Relaxed surfaces of CSi (P3m1)

Miller indices refer to the conventional cell with roughly a = 3.1 Å, c = 30.4 Å. A slab's termination, or an adsorbate's site, needn't be the most stable one. Unless it was free, the lattice is the bulk crystal's, which may come from another functional.

A (0001) slab (12 C and 12 Si atoms), relaxed in r2SCAN with the first 16 atoms held:
24
Lattice="3.0814 0 0 -1.5407 2.6685 0 0 0 41.8082" pbc="T T F"
Si 0 0 11.898
C 0 1.779 12.527
Si 0 1.779 14.414
C 1.541 0.89 15.042
Si 1.541 0.89 16.929
C 0 0 17.557
Si 0 0 19.444
C 0 1.779 20.072
Si 0 1.779 21.959
C 1.541 0.89 22.587
Si 1.541 0.89 24.474
C 0 0 25.102
Si 0 0 26.989
C 0 1.779 27.617
Si 0 1.779 29.504
C 1.541 0.89 30.131
Si 0 1.779 6.947
C 1.541 0.89 7.472
Si 1.541 0.89 9.386
C 0 0 10.004
Si 1.541 0.89 32.019
C 0 0 32.658
C 0 0 34.297
Si 0 1.779 34.982

A (11-20) slab (84 C and 84 Si atoms), relaxed in r2SCAN:
168
Lattice="5.3371 0 0 0 30.4713 0 0 0 22.9641" pbc="T T F"
Si 1.972 0.414 6.767
C 3.531 3.684 6.829
C 5.315 6.2 6.867
C 1.752 8.724 6.874
C 3.525 11.247 6.876
C 5.298 13.77 6.877
C 1.733 16.292 6.877
C 3.506 18.815 6.876
C 5.278 21.341 6.877
C 1.719 23.861 6.867
C 3.447 26.479 6.881
Si 3.42 28.293 6.955
C 5.156 29.015 7.038
Si 2.001 2.834 7.087
Si 3.735 5.434 7.097
Si 0.176 7.95 7.104
Si 1.948 10.473 7.107
Si 3.721 12.995 7.108
Si 0.156 15.517 7.108
Si 1.929 18.038 7.107
Si 3.702 20.561 7.105
Si 0.139 23.087 7.1
Si 1.917 25.608 7.088
C 0.177 30.324 7.058
Si 4.43 3.041 8.323
Si 0.898 5.54 8.325
Si 2.666 8.075 8.343
Si 4.441 10.597 8.345
Si 0.877 13.119 8.346
Si 2.65 15.641 8.347
Si 4.423 18.162 8.346
Si 0.858 20.685 8.344
Si 2.632 23.207 8.336
Si 4.384 25.759 8.316
Si 4.447 0.685 8.379
C 0.883 3.636 8.352
C 2.653 6.191 8.384
C 4.427 8.717 8.384
C 0.863 11.24 8.387
C 2.636 13.763 8.388
C 4.408 16.286 8.387
C 0.844 18.81 8.386
C 2.617 21.332 8.384
C 4.384 23.874 8.367
C 0.821 26.361 8.381
Si 0.843 28.211 8.399
C 2.57 28.908 8.499
C 2.705 30.458 8.477
Si 1.792 3.048 9.95
C 3.574 3.675 9.931
C 0.02 6.169 9.926
Si 0.014 8.067 9.947
C 1.791 8.698 9.936
C 3.564 11.217 9.938
C 5.335 13.741 9.938
C 1.77 16.264 9.938
C 3.542 18.786 9.937
C 5.311 21.311 9.934
Si 5.304 23.199 9.943
C 1.749 23.821 9.935
Si 1.743 25.699 9.95
C 3.521 26.336 9.938
C 5.267 28.884 9.941
C 0.016 30.465 9.938
Si 1.79 0.682 9.955
Si 3.573 5.562 9.952
Si 1.785 10.59 9.952
Si 3.557 13.11 9.954
Si 5.329 15.632 9.954
Si 1.763 18.155 9.954
Si 3.534 20.675 9.952
Si 3.496 28.203 9.967
C 2.671 0.002 11.482
Si 4.446 0.679 11.482
Si 4.447 3.055 11.482
C 0.89 3.688 11.482
Si 0.892 5.573 11.482
C 2.673 6.195 11.482
Si 2.668 8.084 11.482
C 4.45 8.701 11.482
Si 4.442 10.597 11.482
C 0.882 11.227 11.482
Si 0.875 13.12 11.482
C 2.654 13.75 11.482
Si 2.647 15.641 11.482
C 4.426 16.273 11.482
Si 4.418 18.163 11.482
C 0.859 18.797 11.482
Si 0.851 20.687 11.482
C 2.632 21.313 11.482
Si 2.624 23.197 11.482
C 4.404 23.829 11.482
Si 4.398 25.708 11.482
C 0.841 26.343 11.482
Si 0.838 28.218 11.482
C 2.609 28.871 11.482
Si 1.79 0.682 13.009
Si 1.792 3.048 13.014
C 3.574 3.675 13.033
Si 3.573 5.562 13.012
C 0.02 6.169 13.038
Si 0.014 8.067 13.017
C 1.791 8.698 13.028
Si 1.785 10.59 13.012
C 3.564 11.217 13.026
Si 3.557 13.11 13.01
C 5.335 13.741 13.026
Si 5.329 15.632 13.01
C 1.77 16.264 13.026
Si 1.763 18.155 13.011
C 3.542 18.786 13.027
Si 3.534 20.675 13.013
C 5.311 21.311 13.03
Si 5.304 23.199 13.021
C 1.749 23.821 13.03
Si 1.743 25.699 13.015
C 3.521 26.336 13.026
Si 3.496 28.203 12.997
C 5.267 28.884 13.023
C 0.016 30.465 13.026
C 2.57 28.908 14.466
C 2.705 30.458 14.487
Si 4.447 0.685 14.586
Si 4.43 3.041 14.641
C 0.883 3.636 14.612
Si 0.898 5.54 14.64
C 2.653 6.191 14.58
Si 2.666 8.075 14.621
C 4.427 8.717 14.58
Si 4.441 10.597 14.619
C 0.863 11.24 14.577
Si 0.877 13.119 14.618
C 2.636 13.763 14.576
Si 2.65 15.641 14.617
C 4.408 16.286 14.577
Si 4.423 18.162 14.618
C 0.844 18.81 14.578
Si 0.858 20.685 14.62
C 2.617 21.332 14.58
Si 2.632 23.207 14.628
C 4.384 23.874 14.597
Si 4.384 25.759 14.648
C 0.821 26.361 14.583
Si 0.843 28.211 14.565
Si 2.001 2.834 15.877
Si 3.735 5.434 15.867
Si 0.176 7.95 15.86
Si 1.948 10.473 15.857
Si 3.721 12.995 15.856
Si 0.156 15.517 15.856
Si 1.929 18.038 15.857
Si 3.702 20.561 15.859
Si 0.139 23.087 15.864
Si 1.917 25.608 15.876
C 5.156 29.015 15.926
C 0.177 30.324 15.906
Si 3.42 28.293 16.009
C 3.531 3.684 16.135
C 5.315 6.2 16.097
C 1.752 8.724 16.09
C 3.525 11.247 16.088
C 5.298 13.77 16.087
C 1.733 16.292 16.087
C 3.506 18.815 16.088
C 5.278 21.341 16.087
C 1.719 23.861 16.097
C 3.447 26.479 16.083
Si 1.972 0.414 16.197

A (0001) slab (12 C and 12 Si atoms), relaxed in r2SCAN with the first 16 atoms held:
24
Lattice="3.0814 0 0 -1.5407 2.6685 0 0 0 42.5652" pbc="T T F"
Si 1.541 0.89 12.428
C 0 0 13.056
Si 0 0 14.943
C 0 1.779 15.571
Si 0 1.779 17.458
C 1.541 0.89 18.086
Si 1.541 0.89 19.973
C 0 0 20.601
Si 0 0 22.488
C 0 1.779 23.116
Si 0 1.779 25.003
C 1.541 0.89 25.631
Si 1.541 0.89 27.518
C 0 0 28.146
Si 0 0 30.033
C 0 1.779 30.662
C 0 0 7.281
Si 0 1.779 7.495
Si 0 1.779 9.927
C 1.541 0.89 10.534
Si 0 1.779 32.564
C 1.541 0.89 33.153
Si 1.541 0.89 35.143
C 0 0 35.507

A (0 1 -1 16) slab (84 C and 84 Si atoms), relaxed in r2SCAN with the first 80 atoms held:
168
Lattice="3.0814 0 0 0 52.4548 0 0 0 24.5635" pbc="T T F"
Si 1.541 6.931 9.907
C 0 8.02 9.912
Si 1.541 11.288 9.927
C 0 12.377 9.932
Si 1.541 15.645 9.946
C 0 16.734 9.953
Si 1.541 20.001 9.968
C 0 21.099 9.96
C 1.541 24.216 10.187
Si 0 25.324 10.166
Si 0 31.053 11.326
C 1.541 32.147 11.324
Si 0 35.415 11.339
C 1.541 36.504 11.344
Si 0 0.389 11.418
C 1.541 1.478 11.423
Si 0 4.746 11.438
C 1.541 5.835 11.443
Si 0 39.772 11.359
C 1.541 40.861 11.364
Si 0 44.129 11.378
C 1.541 45.218 11.384
Si 0 48.486 11.398
C 1.541 49.575 11.403
Si 0 9.103 11.457
C 1.541 10.192 11.463
Si 0 13.46 11.477
C 1.541 14.549 11.482
Si 0 17.817 11.497
C 1.541 18.906 11.503
Si 0 22.173 11.518
C 1.541 23.272 11.511
C 0 26.388 11.737
Si 1.541 27.496 11.716
Si 1.541 33.225 12.876
C 0 34.32 12.874
Si 1.541 37.587 12.889
C 0 38.676 12.895
Si 1.541 41.944 12.909
C 0 43.033 12.914
Si 1.541 46.301 12.929
C 0 47.39 12.934
Si 1.541 50.658 12.948
Si 1.541 2.561 12.968
C 0 3.65 12.973
Si 1.541 6.918 12.988
C 0 8.007 12.993
Si 1.541 11.275 13.008
C 0 12.364 13.013
Si 1.541 15.632 13.027
C 0 16.721 13.032
Si 1.541 19.99 13.047
C 0 51.748 12.953
C 0 21.078 13.053
Si 1.541 24.345 13.068
C 0 25.444 13.061
C 1.541 28.56 13.287
Si 0 29.668 13.266
Si 0 35.397 14.427
C 1.541 36.492 14.424
Si 0 39.759 14.439
C 1.541 40.848 14.445
Si 0 0.376 14.498
C 1.541 1.465 14.504
Si 0 4.733 14.518
C 1.541 5.822 14.523
Si 0 9.09 14.538
C 1.541 10.179 14.543
Si 0 44.116 14.459
C 1.541 45.205 14.464
Si 0 48.473 14.479
C 1.541 49.563 14.484
Si 0 13.447 14.558
C 1.541 14.536 14.563
Si 0 17.804 14.577
C 1.541 18.894 14.582
Si 0 22.162 14.597
C 1.541 23.25 14.603
Si 0 26.517 14.619
C 1.541 27.616 14.611
C 0 16.67 6.842
Si 1.541 15.874 7.05
Si 0 20.95 7.236
C 1.541 20.048 7.556
C 1.541 14.471 8.296
Si 0 17.764 8.338
C 1.541 27.703 8.294
C 1.541 32.115 8.262
C 1.541 36.473 8.273
C 1.541 40.826 8.293
C 1.541 45.185 8.312
C 1.541 49.544 8.332
C 1.541 1.45 8.353
C 1.541 5.84 8.406
C 1.541 10.217 8.408
C 1.541 18.829 8.379
Si 0 26.813 8.417
Si 0 13.521 8.523
Si 0 31.267 8.487
Si 0 35.629 8.502
Si 0 39.985 8.519
Si 0 44.342 8.538
Si 0 0.603 8.579
Si 0 4.986 8.614
Si 0 9.355 8.633
Si 1.541 23.266 8.577
Si 0 48.699 8.558
C 0 22.157 8.691
Si 1.541 28.856 9.73
Si 1.541 33.229 9.73
Si 1.541 37.585 9.75
Si 1.541 2.561 9.831
C 0 29.929 9.76
C 0 34.297 9.783
C 0 38.65 9.799
Si 1.541 41.942 9.77
C 0 43.007 9.815
Si 1.541 46.299 9.792
C 0 47.365 9.833
Si 1.541 50.655 9.812
C 0 3.633 9.872
C 0 51.723 9.853
C 0 30.712 14.907
Si 1.541 31.843 14.853
C 0 29.692 15.966
Si 1.541 37.503 15.968
Si 1.541 41.921 16.046
C 0 42.981 16.015
C 0 47.338 16.034
Si 1.541 2.53 16.104
C 0 3.6 16.071
Si 1.541 6.887 16.124
C 0 7.957 16.089
Si 1.541 11.244 16.145
C 0 12.313 16.107
C 0 16.671 16.131
C 1.541 33.187 16.093
C 0 38.553 16.07
Si 1.541 46.273 16.064
Si 1.541 50.629 16.084
C 0 51.696 16.053
Si 1.541 15.605 16.167
Si 1.541 19.962 16.185
C 0 21.029 16.151
Si 1.541 24.317 16.204
C 0 25.385 16.165
Si 1.541 28.745 16.302
Si 0 34.098 16.351
Si 0 0.564 17.341
Si 0 39.95 17.282
Si 0 44.311 17.301
Si 0 48.662 17.321
Si 0 4.92 17.36
Si 0 9.277 17.379
Si 0 13.634 17.397
Si 0 17.994 17.42
Si 0 22.351 17.44
Si 0 26.721 17.439
C 1.541 40.779 17.503
C 1.541 45.147 17.537
C 1.541 1.408 17.574
C 1.541 5.765 17.594
C 1.541 10.122 17.613
C 1.541 14.477 17.63
C 1.541 49.504 17.555
C 1.541 18.836 17.652
C 1.541 23.193 17.672
C 1.541 27.552 17.68

A (11-21) slab (84 C and 84 Si atoms), relaxed in r2SCAN with the first 64 atoms held:
168
Lattice="5.3371 0 0 2.6685 30.5102 0 0 0 24.3707" pbc="T T F"
Si 5.337 7.915 10.192
C 1.779 8.542 10.224
Si 1.779 10.427 10.319
C 3.558 11.054 10.351
Si 3.558 12.939 10.446
C 5.337 13.566 10.478
Si 5.337 15.45 10.573
C 1.779 16.078 10.605
Si 1.779 17.962 10.7
C 3.558 18.59 10.732
Si 3.558 20.474 10.827
C 5.337 21.102 10.859
Si 5.337 22.986 10.954
C 7.116 23.614 10.986
Si 7.116 25.498 11.081
C 3.558 26.124 11.113
Si 3.558 28.007 11.208
C 5.337 28.651 11.24
C 5.337 30.275 11.322
Si 4.448 0.425 11.356
Si 4.448 2.805 11.476
C 0.89 3.442 11.508
Si 0.89 5.326 11.604
C 2.669 5.953 11.635
Si 2.669 7.837 11.731
C 4.448 8.465 11.762
Si 4.448 10.349 11.858
C 6.227 10.977 11.889
Si 6.227 12.861 11.985
C 2.669 13.488 12.016
Si 2.669 15.373 12.112
C 4.448 16 12.143
Si 4.448 17.884 12.239
C 6.227 18.512 12.27
Si 6.227 20.396 12.366
C 2.669 21.024 12.397
Si 2.669 22.908 12.493
C 4.448 23.536 12.524
Si 4.448 25.42 12.62
C 6.227 26.046 12.651
Si 6.227 27.929 12.747
C 2.669 28.573 12.779
Si 1.779 0.347 12.895
C 2.669 30.197 12.861
Si 1.779 2.727 13.015
C 3.558 3.364 13.047
Si 3.558 5.248 13.142
C 5.337 5.875 13.174
Si 5.337 7.759 13.269
C 1.779 8.387 13.301
Si 1.779 10.271 13.396
C 3.558 10.899 13.428
Si 3.558 12.783 13.523
C 5.337 13.411 13.555
Si 5.337 15.295 13.65
C 1.779 15.922 13.682
Si 1.779 17.807 13.777
C 3.558 18.434 13.809
Si 3.558 20.318 13.904
C 5.337 20.946 13.936
Si 5.337 22.83 14.031
C 7.116 23.458 14.063
Si 7.116 25.342 14.158
C 3.558 25.969 14.19
Si 1.883 2.786 7.011
C 3.472 3.629 6.971
C 5.301 6.165 7.033
Si 3.728 5.366 7.237
C 1.734 8.698 7.164
Si 5.497 7.903 7.347
C 3.513 11.223 7.286
C 5.295 13.742 7.413
Si 1.937 10.434 7.476
C 1.74 16.259 7.54
Si 3.716 12.956 7.601
Si 5.498 15.474 7.728
C 3.521 18.776 7.667
C 5.302 21.295 7.798
Si 1.943 17.991 7.856
C 7.087 23.81 7.92
Si 3.724 20.508 7.983
Si 5.506 23.027 8.111
C 3.486 26.416 8.063
Si 4.635 0.463 8.193
Si 7.291 25.545 8.22
Si 3.456 28.232 8.178
Si 4.458 2.895 8.333
C 5.171 28.986 8.331
C 0.877 3.556 8.422
C 5.555 30.281 8.41
Si 0.89 5.441 8.461
C 2.644 6.093 8.546
Si 2.654 7.979 8.598
C 4.413 8.623 8.663
Si 4.431 10.503 8.723
C 6.191 11.145 8.792
Si 6.211 13.022 8.851
C 2.635 13.663 8.92
Si 2.654 15.538 8.979
C 4.415 16.179 9.047
Si 4.435 18.053 9.106
C 6.196 18.695 9.174
Si 6.217 20.568 9.232
C 2.641 21.211 9.303
Si 2.661 23.086 9.356
C 4.418 23.745 9.42
Si 4.418 25.632 9.461
C 6.191 26.246 9.545
Si 6.219 28.097 9.653
Si 1.801 0.539 9.816
C 2.624 28.794 9.768
C 2.715 30.342 9.83
Si 1.791 2.894 9.942
C 3.574 3.484 9.966
Si 3.574 5.381 10.071
C 5.349 6.011 10.087
Si 3.544 27.837 14.256
C 5.302 28.506 14.315
Si 4.473 0.287 14.431
C 5.39 30.086 14.396
Si 4.42 2.651 14.607
C 0.857 3.291 14.611
Si 0.877 5.181 14.735
C 2.642 5.81 14.731
Si 2.656 7.69 14.862
C 4.417 8.327 14.859
Si 4.434 10.201 14.99
C 6.195 10.841 14.987
Si 6.213 12.712 15.117
C 2.637 13.353 15.114
Si 2.655 15.223 15.244
C 4.416 15.866 15.241
Si 4.434 17.734 15.371
C 6.195 18.378 15.368
Si 6.213 20.245 15.498
C 2.636 20.891 15.495
Si 2.652 22.758 15.627
C 4.408 23.418 15.635
C 6.186 25.896 15.738
Si 4.41 25.292 15.775
Si 6.179 27.741 15.827
C 2.581 28.481 15.785
C 2.789 30.066 15.845
Si 1.955 2.511 15.861
Si 1.871 0.168 16.02
Si 3.737 5 15.972
C 3.535 3.235 16.146
Si 5.506 7.506 16.101
C 5.314 5.746 16.248
Si 1.945 10.015 16.228
C 1.748 8.258 16.371
Si 3.722 12.525 16.355
C 3.524 10.77 16.498
Si 5.5 15.035 16.482
C 5.301 13.281 16.625
Si 1.941 17.546 16.609
Si 3.717 20.056 16.736
C 1.742 15.793 16.751
C 3.52 18.304 16.878
Si 5.493 22.567 16.863
C 5.296 20.816 17.002
Si 7.263 25.07 17
C 7.074 23.32 17.136
C 5.166 28.394 17.248
C 3.463 25.904 17.252
Si 3.465 27.702 17.277
C 5.561 29.729 17.27
Si 7.409 29.769 17.54
